Relaxed point defects in AgCu2SbSe4 (I-42m)

Each is one defect in a periodic cell, named by the atoms that it adds and removes. Nearby atoms may have rearranged, and its site needn't be the most stable one. Unless it was free, the lattice is the bulk crystal's, which may come from another functional.

As in place of one Se atom (Ag6AsCu12Sb6Se23, charge +1), loosely relaxed in r2SCAN:
48
Lattice="2.9261 -8.7782 -5.6442 2.9261 8.7782 -5.6442 8.7782 -2.9261 5.6442" pbc="T T T"
Cu 5.882 -2.806 -8.469
Cu 5.757 3.014 -8.292
Se 7.297 -4.386 -7.312
Se 4.224 4.524 -7.318
Se 10.348 -1.528 -7.17
Se 4.445 -1.357 -7.207
As 7.192 2.119 -6.642
Sb 5.843 -5.815 -5.671
Ag 2.968 -2.885 -5.664
Sb 5.762 5.723 -5.676
Ag 8.707 -2.958 -5.627
Sb 5.73 0.157 -5.563
Ag 2.928 3 -5.607
Se 7.143 3.555 -4.689
Se 4.373 -4.455 -4.067
Se 7.162 -1.416 -4.116
Se 4.482 7.336 -4.073
Se 7.328 -7.153 -4.005
Se 10.283 -4.341 -4.044
Se 10.293 1.126 -3.993
Se 4.14 1.323 -3.958
Se 13.253 -1.477 -3.941
Cu 6.354 -9.092 -3.21
Cu 5.711 -2.891 -2.884
Cu 5.679 2.794 -2.887
Cu 11.704 -2.887 -2.761
Cu 8.865 -5.801 -2.721
Cu 8.588 -0.106 -2.748
Cu 2.755 -0.107 -2.625
Se 7.394 -4.192 -1.723
Se 10.294 -7.32 -1.614
Se 10.222 -1.432 -1.557
Se 7.267 1.487 -1.593
Se 10.276 4.226 -1.608
Se 4.294 -1.544 -1.535
Se 1.407 1.504 -1.521
Ag 6.721 -6.025 -0.15
Sb 8.945 -8.84 0.015
Sb 8.799 -2.865 -0.007
Ag 5.698 0.063 -0.017
Sb 8.699 2.948 -0.004
Ag 11.589 5.799 -0.004
Se 7.381 -1.371 1.53
Se 10.172 -4.366 1.56
Se 10.233 1.623 1.583
Cu 8.648 -5.874 2.514
Cu 8.875 0.065 2.778
Cu 6.381 -2.627 3.238

As in place of one Se atom (Ag16AsCu32Sb16Se63, charge -1), relaxed in r2SCAN:
128
Lattice="0 -11.7042 -11.2883 -11.7042 0 -11.2883 11.7042 0 -11.2883" pbc="T T T"
Cu -2.856 -11.691 -31.046
Cu 0.039 -8.75 -30.969
As 1.493 -10.215 -29.901
Sb 0.066 -11.633 -28.306
Ag -2.924 -8.791 -28.194
Ag 2.848 -8.849 -28.244
Se -1.441 -10.319 -26.66
Se 1.411 -7.309 -26.652
Se 4.387 -10.292 -26.647
Cu -0.028 -8.81 -25.434
Cu 5.812 -8.795 -25.428
Cu -2.931 -5.873 -25.394
Cu 2.908 -5.894 -25.421
Se -4.356 -10.226 -24.179
Se 1.483 -10.222 -24.196
Se 7.299 -10.231 -24.213
Se -1.483 -7.358 -24.162
Se 4.357 -7.351 -24.166
Se 1.472 -4.404 -24.212
Ag 0.002 -11.701 -22.57
Ag 5.854 -11.701 -22.554
Sb 8.764 -8.851 -22.575
Sb -2.937 -8.779 -22.591
Sb 2.91 -8.789 -22.593
Ag -5.853 -5.851 -22.553
Ag 5.853 -5.852 -22.564
Ag 0 -5.849 -22.552
Sb 2.849 -2.933 -22.573
Ag -0.013 -0.009 -22.51
Se -7.307 -10.19 -21.003
Se -1.503 -10.218 -21.005
Se 4.349 -10.213 -20.993
Se 1.489 -7.356 -20.99
Se 7.344 -7.363 -21.012
Se -4.334 -7.323 -20.986
Se 4.346 -4.354 -21.017
Se -1.458 -4.319 -20.991
Se 10.285 -10.164 -20.923
Se 1.541 -1.412 -20.92
Cu -0.011 -8.794 -19.763
Cu 5.855 -8.795 -19.76
Cu -5.843 -8.743 -19.756
Cu 8.754 -5.859 -19.78
Cu -8.743 -5.848 -19.762
Cu -2.886 -5.825 -19.77
Cu 2.919 -5.848 -19.769
Cu 0.02 -2.851 -19.754
Cu 5.842 -2.948 -19.77
Cu -8.741 -11.656 -19.687
Se -4.414 -10.262 -18.531
Se 1.437 -10.277 -18.527
Se 7.303 -10.28 -18.539
Se -7.295 -7.297 -18.486
Se -1.43 -7.29 -18.52
Se 4.415 -7.291 -18.53
Se 10.245 -7.265 -18.514
Se -4.397 -4.409 -18.534
Se 1.43 -4.407 -18.545
Se 7.278 -4.428 -18.531
Se 4.44 -1.454 -18.51
Se -1.446 -1.449 -18.448
Sb -5.844 -5.841 -16.951
Sb -5.85 -11.699 -16.941
Sb 5.85 -11.693 -16.94
Ag -2.923 -8.779 -16.911
Ag 2.928 -8.778 -16.915
Sb 5.843 -5.855 -16.939
Sb 0.009 -5.848 -16.943
Ag -8.782 -2.922 -16.909
Ag -2.935 -2.934 -16.865
Ag 2.909 -2.92 -16.911
Se -4.442 -7.3 -15.355
Se 7.28 -7.292 -15.351
Se -7.304 -4.444 -15.351
Se 10.249 -4.427 -15.358
Se 1.385 -1.436 -15.376
Se 7.276 -1.449 -15.362
Se -1.441 -10.281 -15.338
Se 4.4 -10.283 -15.338
Se 1.423 -7.299 -15.345
Se -1.45 -4.464 -15.332
Se 4.406 -4.425 -15.349
Se -4.46 -1.445 -15.334
Cu -0.012 -8.789 -14.095
Cu 5.849 -8.791 -14.119
Cu -2.948 -5.897 -14.106
Cu 2.918 -5.868 -14.114
Cu -5.891 -2.951 -14.113
Cu -0.029 -2.942 -14.139
Cu 5.842 -2.935 -14.113
Cu 11.692 -2.939 -14.12
Cu -8.789 -0.019 -14.087
Cu -2.936 -0.036 -14.132
Cu 2.895 -0.032 -14.138
Cu 8.763 -0.017 -14.114
Se 1.487 -10.218 -12.856
Se 4.369 -7.345 -12.876
Se -4.363 -4.365 -12.892
Se 1.482 -4.362 -12.893
Se 7.35 -4.359 -12.877
Se -1.487 -1.496 -12.889
Se 4.354 -1.491 -12.876
Se 10.229 -1.479 -12.872
Se -1.515 -7.369 -12.849
Se -7.363 -1.521 -12.849
Sb 2.929 -8.772 -11.285
Ag -0.007 -5.85 -11.28
Sb -2.931 -2.924 -11.306
Sb 2.921 -2.934 -11.303
Sb 8.784 -2.913 -11.292
Ag -5.852 -0.007 -11.283
Se 1.506 -7.313 -9.709
Se -1.509 -4.367 -9.713
Se 4.38 -4.335 -9.697
Se -4.373 -1.507 -9.708
Se 1.482 -1.508 -9.713
Se 7.376 -1.461 -9.698
Cu -0.013 -2.949 -8.477
Cu 5.88 -2.901 -8.471
Cu -2.94 -0.011 -8.482
Cu 2.92 -0.018 -8.48
Se -1.436 -1.436 -7.251
Se 1.446 -4.421 -7.242
Se 4.418 -1.436 -7.23
Sb -0.004 -5.846 -5.656
Sb -0.006 0 -5.653
Ag -2.928 -2.926 -5.645
Se 1.423 -1.434 -4.054

Ni in place of one Cu atom (Ag6Cu11NiSb6Se24, charge +1, atomic moments summing to 1.8 μB), loosely relaxed in r2SCAN:
48
Lattice="2.9261 -8.7782 -5.6442 2.9261 8.7782 -5.6442 8.7782 -2.9261 5.6442" pbc="T T T"
Cu 5.854 -2.928 -8.458
Se 10.247 -1.423 -7.255
Se 4.457 4.367 -7.26
Se 7.28 -4.436 -7.211
Se 4.412 -1.469 -7.213
Se 7.257 1.495 -7.249
Ag 8.789 -2.93 -5.661
Sb 5.836 -5.858 -5.642
Ag 2.926 -2.948 -5.627
Sb 5.83 0.018 -5.643
Ag 2.933 2.928 -5.642
Se 7.296 -7.272 -4.075
Se 10.281 -4.42 -4.066
Se 13.109 -1.473 -4.074
Se 7.279 -1.421 -4.085
Se 10.256 1.418 -4.051
Se 7.279 4.416 -4.056
Se 4.431 -4.402 -3.987
Se 4.413 1.433 -4.033
Se 4.425 7.285 -4.036
Ni 2.89 -5.87 -2.92
Cu 5.841 -8.724 -2.823
Cu 8.778 -5.846 -2.833
Cu 11.713 -2.955 -2.793
Cu 5.881 -2.905 -2.795
Cu 2.901 -0.007 -2.818
Cu 8.756 -0.026 -2.812
Cu 5.864 2.929 -2.808
Cu 11.727 2.882 -2.816
Cu 8.758 5.848 -2.827
Se 10.219 -7.345 -1.588
Se 7.358 -4.358 -1.598
Se 4.368 -1.476 -1.576
Se 10.223 -1.5 -1.584
Se 1.482 1.488 -1.597
Se 7.344 1.486 -1.6
Se 10.228 4.343 -1.599
Sb 8.75 -8.769 -0.02
Ag 5.881 -5.832 -0.003
Sb 2.934 -2.916 0.004
Sb 8.776 -2.92 0.004
Ag 0.015 -0.025 -0.026
Ag 5.885 -0.01 -0.003
Sb 8.776 2.927 -0.011
Se 10.2 -4.364 1.59
Se 7.361 -1.49 1.606
Se 10.226 1.504 1.572
Cu 8.799 0.021 2.828

Ni in place of one Cu atom (Ag6Cu11NiSb6Se24, charge -1), relaxed in r2SCAN:
48
Lattice="2.9261 -8.7782 -5.6442 2.9261 8.7782 -5.6442 8.7782 -2.9261 5.6442" pbc="T T T"
Se 7.352 -1.398 -9.585
Cu 5.865 -2.899 -8.412
Se 10.221 -1.403 -7.277
Se 7.169 1.591 -7.276
Se 4.429 4.29 -7.269
Se 4.409 -1.439 -7.165
Sb 5.868 -5.79 -5.653
Ag 8.756 -2.903 -5.685
Ag 8.849 2.805 -5.666
Sb 5.914 -0.015 -5.624
Sb 11.669 -0.009 -5.645
Sb 5.726 5.87 -5.611
Ag 2.955 8.726 -5.64
Se 7.302 -7.259 -4.079
Se 10.284 -4.395 -4.064
Se 4.412 1.383 -4.082
Se 7.28 4.429 -4.148
Se 4.331 -4.477 -3.986
Se 7.242 -1.546 -3.995
Se 13.176 -1.407 -4.047
Se 10.241 1.387 -3.993
Ni 2.845 -5.832 -2.898
Cu 5.906 2.892 -2.916
Cu 8.706 5.858 -2.865
Cu 8.792 -5.844 -2.807
Cu 5.785 -3.023 -2.773
Cu 11.762 -2.926 -2.829
Cu 8.727 -0.093 -2.792
Cu 2.933 -0.022 -2.775
Cu 5.825 -8.617 -2.722
Cu 11.704 2.881 -2.73
Se 4.428 4.336 -1.661
Se 10.232 -7.362 -1.58
Se 7.335 -4.385 -1.566
Se 10.235 -1.55 -1.578
Se 1.508 1.487 -1.558
Se 7.331 1.462 -1.615
Se 10.176 4.361 -1.572
Se 4.343 -1.539 -1.527
Ag 11.669 -5.855 0.035
Sb 8.787 -2.963 0.038
Ag 5.855 -0.01 0.007
Ag 11.637 0.011 0
Sb 8.748 2.916 0.002
Se 7.355 -1.51 1.612
Se 10.228 1.533 1.614
Se 10.198 -4.388 1.663
Cu 8.822 -0.015 2.812

Ni in place of one Cu atom (Ag6Cu11NiSb6Se24, atomic moments summing to 1 μB), loosely relaxed in r2SCAN:
48
Lattice="2.9261 -8.7782 -5.6442 2.9261 8.7782 -5.6442 8.7782 -2.9261 5.6442" pbc="T T T"
Cu 5.861 -2.913 -8.454
Se 7.345 -4.428 -7.29
Se 10.227 -1.402 -7.273
Se 4.431 4.305 -7.278
Se 4.412 -1.453 -7.2
Se 7.237 1.531 -7.241
Sb 5.855 -5.793 -5.69
Ag 8.792 -2.929 -5.668
Ag 2.944 -2.954 -5.608
Sb 5.836 -0.002 -5.631
Sb 5.793 5.857 -5.633
Se 7.281 -7.244 -4.112
Se 10.302 -4.41 -4.062
Se 7.265 -1.465 -4.058
Se 4.413 1.411 -4.053
Se 10.25 1.399 -4.072
Se 7.284 4.437 -4.096
Se 4.41 -4.458 -3.985
Se 13.158 -1.417 -4.031
Se 4.437 7.334 -4.01
Ni 2.9 -5.863 -2.863
Cu 8.775 -5.847 -2.857
Cu 5.902 2.901 -2.871
Cu 5.839 -8.669 -2.801
Cu 5.838 -2.941 -2.786
Cu 11.744 -2.924 -2.815
Cu 8.762 -0.053 -2.817
Cu 2.908 -0.012 -2.805
Cu 11.725 2.865 -2.826
Cu 8.745 5.854 -2.82
Se 10.214 -7.328 -1.582
Se 7.367 -4.353 -1.605
Se 10.229 -1.524 -1.577
Se 1.499 1.491 -1.579
Se 7.35 1.47 -1.605
Se 10.224 4.335 -1.601
Se 4.34 -1.504 -1.548
Sb 8.775 -8.782 -0.023
Ag 5.899 -5.838 -0.016
Sb 8.767 -2.92 0.02
Ag 5.873 -0.015 -0.004
Ag 11.684 0.007 0.005
Sb 8.774 2.915 -0.01
Ag 11.699 5.834 -0.004
Se 10.196 -4.365 1.601
Se 7.353 -1.489 1.62
Se 10.219 1.513 1.594
Cu 8.801 0.011 2.846

Ni in place of one Cu atom (Ag6Cu11NiSb6Se24, charge +2, atomic moments summing to 0.9 μB), loosely relaxed in r2SCAN:
48
Lattice="2.9261 -8.7782 -5.6442 2.9261 8.7782 -5.6442 8.7782 -2.9261 5.6442" pbc="T T T"
Cu 5.853 -2.926 -8.465
Se 10.241 -1.432 -7.259
Se 4.453 4.363 -7.268
Se 7.282 -4.424 -7.203
Se 4.405 -1.475 -7.216
Se 7.265 1.503 -7.245
Sb 5.832 0.02 -5.655
Sb 5.834 -5.86 -5.646
Ag 2.93 -2.941 -5.612
Ag 8.799 -2.926 -5.645
Ag 2.942 2.931 -5.632
Se 7.292 -7.277 -4.071
Se 10.28 -4.427 -4.064
Se 13.103 -1.474 -4.076
Se 7.276 -1.421 -4.088
Se 10.257 1.418 -4.051
Se 7.275 4.416 -4.053
Se 4.433 -4.406 -3.991
Se 4.412 1.425 -4.034
Se 4.427 7.278 -4.039
Ni 2.892 -5.874 -2.921
Cu 5.836 -8.729 -2.824
Cu 8.78 -5.853 -2.832
Cu 11.71 -2.956 -2.795
Cu 5.879 -2.902 -2.799
Cu 2.898 -0.006 -2.815
Cu 8.754 -0.025 -2.818
Cu 5.854 2.932 -2.81
Cu 11.723 2.886 -2.82
Cu 8.761 5.848 -2.831
Se 10.229 -7.341 -1.581
Se 7.351 -4.366 -1.607
Se 4.378 -1.467 -1.572
Se 10.232 -1.489 -1.582
Se 1.469 1.482 -1.597
Se 7.334 1.481 -1.608
Se 10.236 4.35 -1.594
Sb 8.749 -8.771 -0.027
Ag 5.889 -5.819 0.012
Sb 2.937 -2.921 -0.01
Sb 8.778 -2.922 -0.009
Ag 0.019 -0.021 -0.006
Ag 5.894 0 0.014
Sb 8.775 2.928 -0.02
Se 10.198 -4.363 1.591
Se 7.362 -1.498 1.603
Se 10.222 1.501 1.571
Cu 8.795 0.019 2.822

Sn in place of one Sb atom (Ag16Cu32Sb15Se64Sn, charge -1), relaxed in r2SCAN:
128
Lattice="0 -11.7042 -11.2883 -11.7042 0 -11.2883 11.7042 0 -11.2883" pbc="T T T"
Ag 0.002 -11.7 -33.834
Cu 2.905 -11.689 -31.033
Cu 0.007 -8.793 -31.028
Se 1.442 -10.257 -29.781
Sn 0.001 -11.701 -28.226
Ag 2.924 -8.777 -28.194
Se -1.449 -10.275 -26.663
Se 4.417 -10.284 -26.629
Se 1.421 -7.29 -26.624
Cu -5.842 -8.789 -25.403
Cu -0.011 -8.81 -25.42
Cu 5.854 -8.791 -25.404
Cu -2.919 -5.873 -25.4
Cu 2.924 -5.869 -25.402
Cu 0.005 -2.939 -25.4
Se -4.357 -10.223 -24.16
Se 1.492 -10.222 -24.193
Se 7.35 -10.215 -24.168
Se -1.477 -7.35 -24.159
Se 4.368 -7.349 -24.161
Se 1.503 -4.366 -24.167
Ag 5.853 -11.7 -22.561
Sb -2.929 -8.774 -22.584
Sb 2.92 -8.787 -22.589
Ag -5.854 -5.851 -22.562
Ag 0.005 -5.852 -22.563
Ag 5.855 -5.851 -22.561
Sb -2.925 -2.931 -22.58
Se -7.347 -10.214 -20.997
Se -1.493 -10.218 -21.002
Se 4.361 -10.212 -20.99
Se 10.216 -10.213 -20.967
Se 1.496 -7.35 -20.992
Se 7.347 -7.351 -20.999
Se -4.362 -7.344 -20.986
Se -1.482 -4.361 -20.996
Se 4.354 -4.363 -20.996
Se 1.488 -1.491 -20.968
Cu -5.858 -8.788 -19.758
Cu -0.003 -8.791 -19.762
Cu 5.858 -8.792 -19.756
Cu -8.772 -5.866 -19.758
Cu -2.912 -5.856 -19.761
Cu 2.937 -5.869 -19.756
Cu 8.776 -5.858 -19.757
Cu -5.842 -2.935 -19.758
Cu 5.836 -2.932 -19.752
Cu 0.007 -2.933 -19.735
Cu -2.901 -0.019 -19.746
Se -4.409 -10.267 -18.521
Se 1.441 -10.276 -18.527
Se 7.297 -10.282 -18.535
Se -7.282 -7.293 -18.514
Se -1.429 -7.295 -18.519
Se 4.429 -7.296 -18.519
Se 10.278 -7.283 -18.532
Se -4.403 -4.42 -18.519
Se 1.447 -4.427 -18.526
Se 7.287 -4.415 -18.522
Se -1.425 -1.447 -18.502
Se 4.416 -1.42 -18.532
Sb -5.848 -11.702 -16.937
Sb 0.002 -11.702 -16.938
Ag -2.921 -8.78 -16.914
Ag 2.923 -8.777 -16.92
Ag 8.78 -8.777 -16.934
Sb 0.002 -5.851 -16.936
Sb -5.849 -5.85 -16.939
Sb 5.854 -5.848 -16.931
Ag -8.783 -2.923 -16.917
Ag -2.915 -2.918 -16.915
Ag 2.922 -2.906 -16.927
Ag 8.781 -2.922 -16.921
Se 4.417 -10.272 -15.352
Se 7.291 -7.294 -15.354
Se -7.291 -4.425 -15.351
Se 4.409 -4.415 -15.359
Se 10.268 -4.422 -15.352
Se 1.432 -1.435 -15.369
Se -1.431 -10.279 -15.344
Se -4.42 -7.291 -15.347
Se 1.436 -7.288 -15.348
Se -1.429 -4.423 -15.339
Se -4.423 -1.437 -15.343
Se 7.285 -1.441 -15.348
Cu 0.009 -8.787 -14.11
Cu -2.93 -5.859 -14.114
Cu 2.922 -5.854 -14.113
Cu -5.848 -2.939 -14.116
Cu 0.012 -2.921 -14.124
Cu 5.854 -2.941 -14.113
Cu -8.775 -0.009 -14.11
Cu -2.925 -0.01 -14.126
Cu 2.912 -0.022 -14.122
Cu 8.778 -0.016 -14.109
Se 1.501 -10.218 -12.868
Se -1.485 -7.343 -12.882
Se 4.371 -7.341 -12.889
Se -4.353 -4.361 -12.87
Se 1.492 -4.362 -12.87
Se 7.351 -4.374 -12.884
Se -7.331 -1.496 -12.881
Se -1.482 -1.491 -12.904
Se 4.371 -1.493 -12.873
Se 10.224 -1.495 -12.869
Sb -2.914 -8.783 -11.29
Sb 2.933 -8.766 -11.292
Ag -0.002 -5.849 -11.273
Sb -8.783 -2.913 -11.287
Sb -2.918 -2.913 -11.298
Sb 2.934 -2.928 -11.297
Ag -5.852 0 -11.27
Ag 0.002 0.001 -11.29
Se 1.489 -7.346 -9.709
Se -1.5 -4.363 -9.703
Se 4.363 -4.363 -9.696
Se -4.367 -1.502 -9.699
Se 1.491 -1.498 -9.715
Se 7.349 -1.493 -9.712
Cu -0.001 -2.938 -8.472
Cu -2.925 -0.007 -8.474
Cu 2.933 -0.013 -8.474
Se 1.445 -4.418 -7.236
Se -1.427 -1.435 -7.238
Se 4.423 -1.445 -7.233
Sb 5.852 0.001 -5.652
Sb 0.004 -5.848 -5.65
Se 1.431 -1.434 -4.055

Pd in place of one Ag atom (Ag5Cu12PdSb6Se24, atomic moments summing to 0.9 μB), relaxed in r2SCAN:
48
Lattice="2.9261 -8.7782 -5.6442 2.9261 8.7782 -5.6442 8.7782 -2.9261 5.6442" pbc="T T T"
Cu 5.862 -2.888 -8.494
Cu 8.71 -0.023 -8.505
Cu 5.802 2.852 -8.533
Se 7.303 -4.39 -7.261
Se 10.23 -1.435 -7.299
Se 4.402 4.363 -7.296
Se 4.404 -1.444 -7.232
Se 7.28 1.441 -7.23
Sb 5.84 -5.811 -5.656
Ag 8.798 -2.917 -5.654
Sb 11.642 0.008 -5.654
Sb 5.816 5.811 -5.652
Sb 5.813 0.02 -5.638
Ag 2.928 2.932 -5.643
Se 13.181 -1.519 -4.177
Se 7.245 -7.261 -4.055
Se 10.264 -4.432 -4.055
Se 7.265 -1.423 -4.075
Se 4.32 7.356 -4.146
Se 4.417 -4.415 -4.043
Se 4.376 1.416 -4.005
Se 10.257 1.475 -4.008
Se 7.3 4.419 -4.013
Cu 8.746 -5.852 -2.82
Cu 5.85 -2.91 -2.807
Cu 11.749 -2.909 -2.848
Cu 2.826 0.006 -2.78
Cu 8.745 0.014 -2.816
Cu 5.865 2.908 -2.811
Cu 11.688 2.966 -2.777
Cu 8.817 5.808 -2.775
Se 10.194 -7.355 -1.573
Se 7.335 -4.349 -1.585
Se 4.328 -1.506 -1.569
Se 10.24 -1.488 -1.631
Se 1.41 1.451 -1.508
Se 7.291 1.45 -1.549
Se 10.309 4.434 -1.479
Ag 11.701 -5.866 -0.002
Ag 5.845 -5.843 -0.005
Sb 8.781 -2.893 -0.015
Pd 0.026 0.026 -0.021
Ag 5.792 -0.034 0.041
Sb 8.766 2.912 0.001
Se 10.188 -4.357 1.571
Se 7.338 -1.5 1.61
Se 10.193 1.479 1.613
Cu 8.781 -0.036 2.841

Pd in place of one Ag atom (Ag15Cu32PdSb16Se64, charge -1), relaxed in r2SCAN:
128
Lattice="0 -11.7042 -11.2883 -11.7042 0 -11.2883 11.7042 0 -11.2883" pbc="T T T"
Se 1.438 -10.271 -29.808
Ag -2.923 -8.779 -28.215
Ag 2.929 -8.774 -28.206
Se 1.415 -7.285 -26.651
Se -1.446 -10.291 -26.639
Se 4.422 -10.291 -26.649
Cu -0.004 -8.797 -25.416
Cu 5.852 -8.805 -25.403
Cu -2.908 -5.851 -25.407
Cu 2.903 -5.867 -25.402
Se -4.364 -10.217 -24.177
Se 1.493 -10.227 -24.178
Se 7.359 -10.213 -24.161
Se -1.482 -7.354 -24.172
Se 4.353 -7.361 -24.184
Se 1.493 -4.355 -24.162
Pd -11.683 -11.696 -22.565
Ag -5.855 -11.701 -22.563
Ag 5.857 -11.702 -22.563
Sb -2.93 -8.782 -22.587
Sb 2.921 -8.787 -22.584
Sb 8.781 -8.776 -22.561
Ag 0 -5.848 -22.562
Sb 2.917 -2.927 -22.559
Ag -5.851 -5.847 -22.535
Se 10.299 -10.306 -21.096
Se 1.405 -1.418 -21.079
Se -7.367 -10.219 -21.001
Se -1.508 -10.226 -20.993
Se 4.361 -10.214 -20.987
Se -4.368 -7.369 -20.984
Se 1.485 -7.357 -20.989
Se 7.311 -7.327 -21.018
Se -1.499 -4.361 -20.991
Se 4.371 -4.398 -21.008
Cu 8.834 -11.7 -19.816
Cu -5.873 -8.807 -19.763
Cu -0.012 -8.799 -19.757
Cu 5.873 -8.794 -19.755
Cu 11.671 -8.84 -19.8
Cu -2.928 -5.873 -19.768
Cu 2.93 -5.871 -19.756
Cu 8.769 -5.879 -19.765
Cu 5.834 -2.958 -19.755
Cu -5.843 -2.937 -19.761
Cu 0.02 -2.895 -19.799
Cu 2.877 -0.031 -19.793
Se 7.346 -10.279 -18.573
Se 10.268 -7.328 -18.57
Se 1.444 -4.395 -18.561
Se 4.384 -1.444 -18.57
Se -4.425 -10.276 -18.508
Se 1.445 -10.277 -18.521
Se -7.29 -7.289 -18.536
Se -1.431 -7.293 -18.519
Se 4.425 -7.306 -18.519
Se -4.408 -4.429 -18.525
Se 7.302 -4.42 -18.513
Se -1.434 -1.446 -18.528
Sb 5.855 -11.66 -16.948
Ag -2.926 -8.778 -16.918
Ag 2.928 -8.777 -16.899
Sb -5.862 -5.852 -16.944
Sb 5.854 -5.854 -16.935
Sb 11.667 -5.856 -16.946
Sb 0.02 -5.845 -16.949
Ag -8.778 -2.92 -16.918
Ag -2.929 -2.92 -16.914
Ag 2.925 -2.922 -16.925
Ag 8.78 -2.924 -16.895
Sb -0.005 -0.003 -16.947
Sb 5.847 -0.038 -16.944
Se -4.437 -7.295 -15.354
Se -1.449 -4.444 -15.359
Se -4.454 -1.437 -15.366
Se 1.419 -1.443 -15.352
Se -1.436 -10.273 -15.344
Se 4.382 -10.287 -15.31
Se 1.418 -7.304 -15.329
Se 7.294 -7.29 -15.348
Se -7.302 -4.434 -15.346
Se 4.418 -4.416 -15.348
Se 10.291 -4.39 -15.313
Se 7.32 -1.416 -15.313
Cu 2.863 -11.677 -14.057
Cu 0.008 -8.811 -14.09
Cu 5.842 -8.788 -14.127
Cu -2.952 -5.872 -14.115
Cu 2.92 -5.869 -14.12
Cu -5.891 -2.922 -14.115
Cu -0.019 -2.948 -14.128
Cu 5.877 -2.926 -14.124
Cu -2.952 -0.025 -14.127
Cu 2.927 -0.025 -14.122
Cu 8.836 -0.028 -14.061
Se -1.499 -7.345 -12.876
Se 4.376 -7.335 -12.874
Se 1.493 -4.363 -12.889
Se 7.341 -4.382 -12.877
Se -4.364 -4.343 -12.905
Se -7.363 -1.488 -12.866
Se -1.49 -1.493 -12.884
Se 4.373 -1.502 -12.883
Se 1.411 -10.265 -12.795
Se 10.298 -1.42 -12.777
Sb 2.922 -8.771 -11.308
Ag 0.004 -5.852 -11.279
Ag -5.854 -5.847 -11.314
Sb -2.93 -2.923 -11.299
Sb 2.923 -2.924 -11.295
Sb 8.784 -2.933 -11.309
Ag 0.001 0 -11.274
Se 1.481 -7.363 -9.709
Se -1.506 -4.37 -9.706
Se 4.345 -4.357 -9.694
Se -4.379 -1.511 -9.702
Se 1.485 -1.5 -9.697
Se 7.352 -1.506 -9.713
Cu 2.905 -5.867 -8.48
Cu -0.01 -2.951 -8.466
Cu -2.951 -0.017 -8.469
Cu 2.941 -0.018 -8.463
Se 1.436 -4.426 -7.22
Se -1.438 -1.439 -7.238
Se 4.437 -1.441 -7.222
Sb -0.003 0.001 -5.648
Se 1.436 -1.426 -4.061
Cu -0.008 -2.869 -2.785

One Se vacancy (Ag6Cu12Sb6Se23), relaxed in r2SCAN:
47
Lattice="2.9245 -8.7736 -5.6485 2.9245 8.7736 -5.6485 11.6981 5.8491 0" pbc="T T T"
Se 10.248 1.564 -9.67
Se 13.254 4.429 -9.697
Se 16.052 7.338 -9.708
Cu 9.226 -0.345 -8.868
Cu 5.489 3.351 -8.842
Cu 11.799 2.991 -8.455
Cu 8.761 5.913 -8.473
Cu 5.842 -2.879 -8.351
Cu 14.691 5.866 -8.369
Se 13.174 1.444 -7.275
Se 10.268 4.442 -7.287
Se 7.264 7.289 -7.265
Se 7.253 -4.456 -7.206
Se 10.282 -1.544 -7.169
Se 4.292 4.424 -7.158
Se 13.131 7.288 -7.221
Se 4.518 -1.323 -7.103
Sb 6.098 0.274 -5.77
Sb 5.794 -5.907 -5.671
Ag 2.979 -2.917 -5.668
Sb 11.717 0.012 -5.685
Sb 5.841 5.85 -5.655
Sb 11.691 5.851 -5.656
Ag 8.673 -2.965 -5.574
Ag 2.942 8.764 -5.64
Ag 8.706 8.761 -5.622
Sb 11.683 11.677 -5.617
Ag 2.892 2.839 -5.531
Ag 9.067 3.244 -5.364
Se 7.203 -1.387 -4.112
Se 4.425 1.31 -4.083
Se 10.198 1.348 -4.055
Se 13.069 4.342 -4.091
Se 10.231 7.251 -4.058
Se 4.446 -4.398 -4.043
Se 7.18 4.34 -4.021
Se 4.412 7.27 -4.026
Se 13.16 10.304 -4.015
Cu 2.878 -0.09 -2.89
Cu 8.742 5.767 -2.855
Cu 11.706 8.756 -2.874
Cu 8.692 -0.06 -2.802
Cu 5.763 2.807 -2.788
Cu 11.602 2.883 -2.848
Se 1.465 1.432 -1.642
Se 7.316 1.458 -1.569
Se 10.19 4.34 -1.549

One Se vacancy (Ag6Cu12Sb6Se23), loosely relaxed in HSE06:
47
Lattice="2.9245 -8.7736 -5.6485 2.9245 8.7736 -5.6485 8.7736 -2.9245 5.6485" pbc="T T T"
Cu 5.834 -2.864 -8.38
Se 7.235 -4.462 -7.188
Se 10.258 -1.499 -7.148
Se 4.521 -1.328 -7.089
Se 4.34 4.415 -7.138
Sb 6.064 0.247 -5.761
Sb 5.816 -5.887 -5.689
Ag 2.963 -2.9 -5.661
Sb 5.836 5.838 -5.67
Ag 8.647 -2.943 -5.55
Ag 2.869 2.848 -5.527
Se 7.319 -7.165 -4.097
Se 4.494 -4.435 -4.093
Se 10.333 -4.376 -4.086
Se 7.148 -1.374 -4.11
Se 13.081 -1.403 -4.113
Se 4.438 1.309 -4.105
Se 10.252 1.306 -4.063
Se 7.153 4.391 -4.068
Se 4.454 7.245 -4.081
Cu 6.296 -9.066 -3.224
Cu 2.605 -5.446 -3.198
Cu 2.908 -0.084 -2.878
Cu 8.726 5.794 -2.862
Cu 8.884 -5.801 -2.784
Cu 5.856 -2.916 -2.795
Cu 8.679 -0.099 -2.81
Cu 5.75 2.824 -2.801
Cu 11.622 2.883 -2.819
Cu 11.774 -2.929 -2.724
Se 10.221 -7.387 -1.563
Se 7.382 -4.334 -1.575
Se 4.326 -1.536 -1.567
Se 1.502 1.452 -1.585
Se 7.36 1.507 -1.574
Se 10.19 -1.526 -1.532
Se 10.158 4.317 -1.531
Sb 8.758 -8.773 -0.041
Sb 8.776 -2.921 -0.001
Ag 5.824 0.011 -0.015
Sb 8.74 2.915 0.022
Ag 11.695 5.831 -0.004
Ag 6.148 -5.561 0.329
Se 10.121 -4.387 1.544
Se 7.344 -1.54 1.549
Se 10.184 1.57 1.591
Cu 8.807 -0.034 2.781
